Relaxed structures: F-43m SiGe(110) on Fm-3m CeO2(110)

1 cell of SiGe(110) on 1 of CeO2(110), with [1-10] along [1-10]; the film is strained by −2.0% and −2.0% in the plane and +1.3% along its normal. The learned potential PET-MAD placed the film on the substrate, for up to three pairs of terminations. DFT then relaxed up to 6 Å on each side of the interface, with the rest of the substrate held and the rest of the film rigid, and the same atoms of each slab alone.

The strained slab of F-43m SiGe(110) alone (Ge12H2Si12), relaxed in r2SCAN+rVV10:
26
Lattice="3.8341 0 0 0 5.4222 0 0 0 38.4" pbc="T T F"
Ge 3.83 1.88 7.536
Si 1.913 3.076 8.324
Si 3.832 0.855 9.782
Ge 1.914 4.869 9.863
Ge 3.831 2.135 11.818
Si 1.914 3.529 11.86
Si 3.832 0.828 13.828
Ge 1.914 4.868 13.827
Ge 3.831 2.157 15.809
Si 1.915 3.539 15.809
Si 3.832 0.828 17.791
Ge 1.914 4.868 17.79
Ge 3.831 2.157 19.771
Si 1.915 3.539 19.772
Si 3.832 0.828 21.753
Ge 1.914 4.868 21.753
Ge 3.831 2.157 23.734
Si 1.915 3.539 23.735
Si 3.832 0.829 25.712
Ge 1.916 4.869 25.711
Ge 0.001 2.156 27.69
Si 1.918 3.543 27.693
Ge 1.918 4.889 29.648
Si 0.001 0.83 29.663
H 0 1.741 30.844
H 1.921 3.96 30.872
